Relaxed surfaces of Zn5Mg6Sb2In2O18F2 (I-4)

Miller indices refer to the conventional cell with roughly a = 13.6 Å, c = 8.6 Å. A slab's termination, or an adsorbate's site, needn't be the most stable one. Unless it was free, the lattice is the bulk crystal's, which may come from another functional.

A (110) slab (8 F, 8 In, 24 Mg, 72 O, 8 Sb and 20 Zn atoms), relaxed in r2SCAN with the first 78 atoms held:
140
Lattice="8.6181 0 0 4.3091 9.6444 0 0 0 33.5472" pbc="T T F"
Zn 8.539 1.898 11.526
In 3.246 3.343 11.934
O 7.405 8.233 11.915
O 5.412 3.169 12.042
O 9.707 3.436 12.008
Sb 5.43 8.246 11.998
O 12.031 8.253 12.119
Zn 6.464 4.822 12.509
O 3.413 1.391 12.898
Sb 5.43 1.398 13.019
O 9.707 6.208 13.009
O 5.412 6.475 12.975
O 7.405 1.411 13.102
In 3.246 6.302 13.083
Zn 8.539 7.746 13.491
O 5.364 9.047 13.825
O 3.22 4.322 13.895
In 9.681 4.248 13.988
O 9.745 9.286 13.956
Mg 11.896 9.185 14.133
O 7.515 4.356 14.162
Zn 2.03 1.024 14.273
O 5.415 2.241 14.831
O 3.326 7.306 14.907
Mg 7.551 2.302 15.027
O 9.601 2.424 14.993
Mg 5.376 7.34 15.029
O 7.512 7.145 15.09
Zn 4.388 3.839 15.433
O 7.418 0.516 15.838
Mg 5.479 0.454 15.883
O 9.514 5.212 15.939
Sb 7.497 5.333 15.933
O 5.523 5.416 15.919
F 3.405 0.412 16.029
Zn 10.897 6.587 16.307
O 7.564 3.506 16.733
O 5.51 8.152 16.814
Mg 9.65 3.198 16.872
Mg 7.448 8.197 16.877
F 9.523 8.343 16.919
O 3.183 3.375 16.972
Zn 0 0 17.331
F 5.214 1.302 17.743
O 7.492 6.27 17.689
Mg 3.139 1.448 17.784
O 1.201 1.493 17.847
Mg 5.341 6.447 17.79
O 3.255 6.138 17.929
Zn 6.588 3.058 18.354
F 7.714 9.232 18.633
O 9.832 4.229 18.742
Sb 3.188 4.312 18.729
O 5.205 4.432 18.722
O 11.727 9.128 18.823
Mg 9.789 9.191 18.778
Zn 8.697 5.805 19.229
Mg 1.067 2.304 19.633
O 3.203 2.499 19.571
Mg 11.86 7.342 19.635
O 5.292 7.22 19.669
O 7.635 2.338 19.755
O 9.724 7.404 19.83
Zn 6.339 8.621 20.388
Mg 7.587 0.459 20.528
O 3.206 5.288 20.5
O 5.436 0.359 20.705
In 5.372 5.397 20.674
O 1.055 0.598 20.837
O 7.529 5.322 20.767
Zn 4.23 1.898 21.17
In 7.555 3.343 21.579
Sb 9.739 8.246 21.642
O 11.714 8.233 21.559
O 9.721 3.169 21.687
O 5.398 3.436 21.653
O 7.722 8.253 21.763
Zn 2.155 4.822 22.153
O 9.986 8.095 7.143
F 4.929 8.568 7.212
Mg 5.414 3.241 7.41
O 7.344 3.328 7.377
Mg 11.842 7.849 7.431
Zn 8.941 9.345 8.016
O 5.458 1.476 8.125
O 3.118 6.061 8.068
Mg 9.736 6.39 8.135
Mg 7.482 1.489 8.24
F 0.866 1.393 8.26
O 7.695 6.12 8.311
Sb 7.469 4.37 9.041
Mg 5.494 9.164 8.979
F 11.935 9.288 9.049
O 5.457 4.24 9.103
O 9.502 4.379 9.082
Zn 1.881 2.822 9.173
O 7.444 9.144 9.152
Zn 4.277 5.844 9.538
Mg 7.521 7.301 9.937
Mg 5.395 2.323 10.038
O 7.474 2.536 9.967
O 9.595 7.257 10.028
O 3.357 2.292 10.113
O 5.408 7.425 10.172
Zn 10.683 8.618 10.753
Mg 3.279 0.416 10.917
O 7.5 5.276 10.875
O 1.144 0.369 11.047
In 9.656 5.43 11.025
O 5.365 0.599 11.184
O 3.19 5.311 11.153
O 7.751 1.396 22.52
O 9.708 6.459 22.606
O 3.108 1.336 22.689
Sb 1.171 1.39 22.654
O 5.402 6.181 22.732
In 7.531 6.336 22.667
Zn 4.2 7.735 23.154
O 9.704 9.014 23.505
O 7.481 4.377 23.562
O 5.424 9.252 23.592
In 5.339 4.019 23.721
O 3.227 4.408 23.715
Mg 7.621 9.325 23.899
Zn 6.528 0.943 24.046
O 1.01 2.235 24.445
Mg 9.767 7.286 24.563
O 7.738 7.378 24.559
O 5.335 2.249 24.731
Zn 8.999 3.964 24.682
O 11.772 7.134 24.83
Zn 6.332 6.589 25.31
Mg 0.956 0.516 25.429
Sb 3.121 5.277 25.447
O 9.778 5.499 25.461
F 7.694 0.379 25.576
O 5.131 5.313 25.619
O 2.838 0.394 25.693
Mg 3.653 2.093 25.694
O 3.085 3.755 26.536

A (100) slab (8 F, 8 In, 24 Mg, 72 O, 8 Sb and 20 Zn atoms), relaxed in r2SCAN:
140
Lattice="8.6181 0 0 0 13.6392 0 0 0 28.0954" pbc="T T F"
O 5.451 0.27 7.119
O 5.346 7.025 7.111
Mg 3.484 7.196 7.521
O 3.433 9.061 7.636
O 7.444 2.207 7.769
O 3.648 2.265 7.946
Mg 5.418 8.845 7.947
Sb 5.6 1.967 7.991
Zn 5.871 5.614 8.065
O 7.455 9.088 8.053
Zn 4.753 12.559 8.157
O 0.873 11.054 8.453
O 5.588 10.897 8.626
O 5.412 3.947 8.65
Mg 3.138 4.117 8.733
O 1.197 4.197 8.659
Sb 7.569 10.817 8.824
O 3.097 6.109 9.018
Zn 2.487 9.896 8.954
Zn 8.572 2.921 9.158
O 7.512 12.741 9.223
In 0.989 13.023 9.156
O 3.149 12.996 9.206
Mg 1.162 5.934 9.397
F 7.689 6.152 9.442
O 1.063 1.296 9.921
O 5.436 1.432 9.902
In 3.213 1.475 9.888
Mg 7.441 8.101 9.898
O 5.488 8.221 9.886
F 0.852 7.87 9.995
O 3.34 3.428 10.629
Zn 4.286 6.836 10.633
O 7.496 10.102 10.621
Mg 5.361 3.551 10.675
Mg 5.324 10.02 10.656
O 3.298 10.223 10.665
Zn 6.482 13.631 10.741
O 7.479 3.457 10.865
O 1.061 12.313 11.247
O 5.471 5.419 11.324
In 3.214 12.208 11.253
Mg 7.424 5.452 11.359
F 0.895 5.58 11.368
O 5.39 12.118 11.463
O 3.207 0.633 11.896
F 7.665 7.431 11.868
Mg 1.124 7.526 11.974
O 3.076 7.506 12.021
In 1.061 0.655 12.067
Zn 2.252 3.912 12.088
Zn 8.561 10.906 12.101
O 7.522 0.825 12.181
Mg 3.222 9.417 12.547
O 5.503 2.833 12.665
Sb 7.478 2.784 12.717
O 5.316 9.707 12.702
O 0.879 2.686 12.789
O 1.108 9.455 12.78
Mg 5.321 4.888 13.234
O 7.458 4.692 13.31
O 3.383 11.495 13.324
Zn 4.352 1.368 13.371
Sb 5.398 11.576 13.411
O 3.243 4.769 13.528
Zn 6.332 8.247 13.51
O 7.372 11.653 13.497
Mg 3.227 6.821 13.877
O 5.279 6.764 14.02
O 1.077 7.01 14.002
O 0.97 0.055 14.075
O 5.386 13.449 14.093
Mg 7.536 -0.001 14.218
O 7.552 2.051 14.567
O 3.063 8.806 14.599
Zn 2.023 12.212 14.585
Zn 0.043 5.452 14.725
Sb 1.089 8.883 14.684
O 3.149 2.128 14.786
O 7.692 8.964 14.771
Mg 1.012 1.932 14.861
O 5.188 4.133 15.306
O 5.417 11.004 15.315
O 1.194 3.987 15.431
Sb 3.169 4.036 15.379
O 1.007 10.751 15.393
Mg 7.531 11.042 15.549
O 3.213 5.994 15.915
Zn 6.561 2.908 16.008
In 5.37 6.165 16.029
Zn 4.252 9.552 15.994
Mg 5.433 12.932 16.122
O 7.385 12.953 16.075
O 7.516 6.187 16.2
F 3.356 13.027 16.228
O 1.08 8.341 16.632
F 5.204 1.24 16.727
Mg 3.115 1.367 16.736
O 1.162 1.4 16.771
O 5.37 8.146 16.848
In 7.524 8.25 16.842
O 3.17 3.362 17.23
Mg 1.052 3.269 17.421
Zn 2.173 6.828 17.354
O 7.607 10.236 17.431
Mg 1.015 10.439 17.439
O 7.649 3.392 17.467
O 3.186 10.357 17.475
Zn 8.595 13.623 17.462
F 5.161 12.589 18.1
In 7.522 5.345 18.208
O 1.127 5.387 18.194
O 5.372 5.523 18.174
O 1.179 12.238 18.21
Mg 3.132 12.358 18.197
F 3.38 0.668 18.654
Mg 5.471 0.885 18.699
Zn 4.263 3.898 18.938
In 5.298 7.436 18.939
O 7.458 7.463 18.889
O 3.203 7.718 18.873
O 7.406 0.71 19.078
Zn 6.796 10.563 19.142
Sb 3.26 9.642 19.271
O 5.506 2.622 19.436
Mg 7.447 2.703 19.362
O 1.103 2.872 19.445
O 1.279 9.562 19.47
O 5.182 9.404 19.642
Zn 0.444 7.899 19.938
Zn 1.562 1.206 20.031
O 3.146 11.371 20.042
O 7.957 4.555 20.15
Sb 1.291 4.853 20.105
Mg 1.109 11.614 20.148
O 3.135 4.612 20.327
O 7.742 11.398 20.46
Mg 7.793 13.263 20.575
O 1.142 6.55 20.976
O 1.037 13.434 20.984

A (110) slab (8 F, 8 In, 24 Mg, 72 O, 8 Sb and 20 Zn atoms), relaxed in r2SCAN with the first 76 atoms held:
140
Lattice="8.6181 0 0 4.3091 9.6444 0 0 0 33.2027" pbc="T T F"
Zn 8.539 1.898 11.607
In 3.246 3.343 12.016
O 7.405 8.233 11.996
O 5.412 3.169 12.124
O 9.707 3.436 12.09
Sb 5.43 8.246 12.079
O 12.031 8.253 12.2
Zn 6.464 4.822 12.59
O 3.413 1.391 12.98
Sb 5.43 1.398 13.1
O 9.707 6.208 13.09
O 5.412 6.475 13.056
O 7.405 1.411 13.184
In 3.246 6.302 13.164
Zn 8.539 7.746 13.573
O 5.364 9.047 13.906
O 3.22 4.322 13.976
O 9.745 9.286 14.037
In 9.681 4.248 14.069
O 7.515 4.356 14.243
Mg 11.896 9.185 14.215
Zn 2.03 1.024 14.354
O 5.415 2.241 14.913
O 3.326 7.306 14.988
Mg 7.551 2.302 15.108
O 9.601 2.424 15.074
Mg 5.376 7.34 15.11
O 7.512 7.145 15.171
Zn 4.388 3.839 15.514
O 7.418 0.516 15.92
Mg 5.479 0.454 15.964
O 9.514 5.212 16.021
Sb 7.497 5.333 16.014
O 5.523 5.416 16.001
F 3.405 0.412 16.11
Zn 10.897 6.587 16.388
O 7.564 3.506 16.814
O 5.51 8.152 16.896
Mg 9.65 3.198 16.953
Mg 7.448 8.197 16.958
F 9.523 8.343 17
O 3.183 3.375 17.053
Zn 0 0 17.412
F 5.214 1.302 17.824
O 7.492 6.27 17.771
Mg 3.139 1.448 17.866
O 1.201 1.493 17.929
Mg 5.341 6.447 17.871
O 3.255 6.138 18.01
Zn 6.588 3.058 18.436
F 7.714 9.232 18.714
O 9.832 4.229 18.824
Sb 3.188 4.312 18.81
O 5.205 4.432 18.804
O 11.727 9.128 18.905
Mg 9.789 9.191 18.86
Zn 8.697 5.805 19.31
Mg 1.067 2.304 19.714
O 3.203 2.499 19.653
Mg 11.86 7.342 19.716
O 7.635 2.338 19.836
O 5.292 7.22 19.75
O 9.724 7.404 19.911
Zn 6.339 8.621 20.47
Mg 7.587 0.459 20.61
O 3.206 5.288 20.581
O 5.436 0.359 20.787
O 7.529 5.322 20.848
In 5.372 5.397 20.755
O 1.055 0.598 20.918
Zn 4.23 1.898 21.252
O 11.714 8.233 21.641
In 7.555 3.343 21.66
O 5.398 3.436 21.734
Sb 9.739 8.246 21.724
O 9.721 3.169 21.768
O 10.072 7.969 7.303
F 5.019 8.37 7.357
O 7.211 3.391 7.477
Mg 5.194 3.364 7.577
O 3.329 4.327 7.555
Mg 11.915 7.739 7.57
O 3.209 5.715 8.149
Zn 9.039 9.337 8.123
O 5.45 1.49 8.208
Mg 9.584 6.323 8.207
F 0.906 1.469 8.291
Mg 7.488 1.555 8.278
O 7.609 6.125 8.424
Zn 2.233 3.11 8.854
Mg 5.537 9.259 9.035
F 11.973 9.281 9.044
Sb 7.461 4.352 9.151
O 9.487 4.426 9.151
O 7.493 9.134 9.227
O 5.486 4.23 9.351
Zn 4.44 5.782 9.808
Mg 7.528 7.312 10.037
Mg 5.402 2.298 10.128
O 7.479 2.519 10.054
O 9.654 7.223 10.076
O 3.348 2.334 10.18
O 5.396 7.437 10.241
Zn 10.668 8.614 10.853
Mg 3.256 0.459 10.974
O 7.51 5.294 10.982
O 1.143 0.353 11.124
In 9.649 5.401 11.113
O 3.189 5.324 11.238
O 5.358 0.586 11.27
O 7.723 8.259 21.837
Zn 2.221 4.781 22.262
O 7.741 1.397 22.606
Sb 1.123 1.37 22.717
In 7.541 6.328 22.739
O 9.729 6.432 22.655
O 3.087 1.386 22.815
O 5.394 6.171 22.785
Zn 4.188 7.71 23.249
O 7.516 4.369 23.6
O 9.697 9.002 23.569
O 5.412 9.246 23.632
In 5.358 4.145 23.834
Mg 7.602 9.229 23.939
Zn 6.465 0.959 24.13
O 3.168 4.281 24.104
O 1.092 2.265 24.51
O 5.251 2.287 24.645
Mg 9.805 7.239 24.603
O 7.791 7.369 24.615
Zn 9.041 4.01 24.712
Mg 3.309 2.176 24.754
O 11.786 7.12 24.849
Mg 0.966 0.489 25.489
Zn 6.602 6.432 25.533
O 2.853 0.507 25.61
F 7.704 0.451 25.617
O 9.706 5.504 25.574
O 5.314 5.25 25.712
Sb 3.143 5.425 25.837

A (101) slab (8 F, 8 In, 24 Mg, 72 O, 8 Sb and 20 Zn atoms), relaxed in r2SCAN with the first 59 atoms held:
140
Lattice="10.5632 0 0 1.7578 10.4159 0 0 0 28.7243" pbc="T T F"
O 6.286 1.515 11.361
O 1.732 6.686 11.461
Mg 2.65 0.479 11.649
F 0.938 1.617 11.601
Mg 3.514 5.506 11.624
Sb 7.927 0.469 11.804
O 5.249 4.517 12
O 6.013 9.624 11.98
Zn 8.848 3.862 12.214
O 10.727 4.527 12.176
O 11.346 9.831 12.158
Mg 1.821 3.3 12.399
Zn 5.479 2.749 12.628
O 4.42 7.274 12.622
O 8.78 1.95 12.827
F 3.315 1.979 12.896
O 9.878 7.251 12.881
In 6.134 6.023 13.137
Sb 11.502 6.08 13.166
Mg 10.522 0.885 13.285
F 3.523 10.321 13.442
O 2.545 4.944 13.471
O 8.955 10.179 13.5
O 7.931 4.958 13.599
Zn 7.053 9.58 13.68
Mg 10.653 9.008 14.014
F 1.013 2.443 14.114
O 1.642 7.625 14.215
Zn 3.521 8.127 14.172
O 7.017 7.679 14.269
O 6.17 2.4 14.456
Mg 2.602 1.279 14.721
Mg 8.065 1.274 14.75
In 8.835 6.631 14.688
O 9.69 0.166 14.883
O 10.685 5.495 14.92
O 5.339 5.334 15.023
O 4.379 0.245 15.105
Zn 3.459 4.721 15.247
In 7.119 4.116 15.416
O 3.588 2.794 15.739
Zn 10.456 3.689 15.709
O 9.785 8.193 15.688
O 8.751 2.877 15.793
O 4.372 8.217 15.858
Sb 5.237 1.73 16.118
In 6.07 7.033 16.099
Mg 11.481 7.17 16.147
O 1.852 0.662 16.4
O 6.932 0.73 16.449
O 7.87 5.833 16.448
O 2.551 5.865 16.618
Zn 0 0 16.656
Zn 8.701 9.239 16.83
Mg 5.098 9.854 16.819
O 6.136 3.225 17.14
O 0.976 3.518 17.315
O 1.739 8.54 17.302
O 6.882 8.634 17.342
O 9.932 5.21 7.19
In 1.919 9.509 7.367
O 3.035 2.989 7.637
O 8.872 8.283 7.626
Mg 1.422 4.076 7.745
O 3.679 8.551 7.669
Mg 4.854 2.269 7.783
In 10.523 7.014 8.022
O 8.359 2.859 8.071
O 0.815 0.798 8.198
O 1.775 5.942 8.406
Zn 7.256 7.576 8.41
O 6.066 0.835 8.504
O 7.227 5.704 8.48
Zn 3.372 6.909 8.569
Sb 8.852 4.598 8.743
In 9.404 9.931 8.74
Mg 4.249 10.153 8.87
Zn 10.035 1.896 8.994
O 11.317 8.791 8.988
O 5.369 3.441 9.215
O 10.645 3.71 9.234
O 6.076 8.826 9.321
Mg 7.017 2.397 9.553
Zn 3.443 3.008 9.625
O 9.697 6.208 9.835
O 8.578 1.016 10.005
O 3.459 1.055 9.95
O 4.523 6.476 10.036
Mg 6.095 5.033 10.101
Mg 5.18 0.135 10.258
Mg 0.905 5.166 10.318
O 7.944 4.041 10.475
O 3.626 9.202 10.635
O 8.766 9.372 10.736
O 2.506 4.103 10.782
Zn 1.704 8.626 10.903
Sb 5.262 8.074 10.98
Zn 8.824 7.395 11.193
O 6.871 6.909 11.273
Mg 8.045 2.063 17.539
Mg 2.532 2.178 17.523
Mg 3.425 7.577 17.573
O 4.34 1.072 17.746
O 10.717 6.259 17.945
O 5.297 6.447 18.042
O 9.627 1.055 18.082
Zn 8.825 5.733 18.139
Sb 1.741 5.09 18.254
Zn 5.249 4.448 18.41
O 8.73 3.801 18.648
O 3.358 3.934 18.591
O 4.551 9 18.697
F 9.787 9.009 18.707
Mg 10.559 2.58 18.976
Mg 11.55 7.995 19.031
Sb 6.168 7.938 19.136
O 2.528 6.635 19.241
O 7.132 1.558 19.428
O 1.716 1.751 19.353
O 7.817 6.812 19.534
Zn 5.332 0.831 19.593
Zn 2.528 0.123 19.802
Mg 9.021 0.335 19.886
O 0.92 4.304 19.902
O 7.133 9.321 20.049
F 1.639 9.451 20.101
O 6.179 4.112 20.16
Sb 7.882 3.163 20.277
Mg 8.864 8.451 20.343
In 2.918 3.023 20.597
O 9.426 2.151 20.729
Zn 3.714 6.125 20.695
F 10.351 7.152 20.656
O 3.864 1.191 20.781
Zn 10.149 5.191 20.83
O 5.399 7.061 20.751
Mg 6.833 5.768 20.977
F 9.713 9.853 21.227
O 8.434 4.714 21.447
O 3.35 4.633 21.696
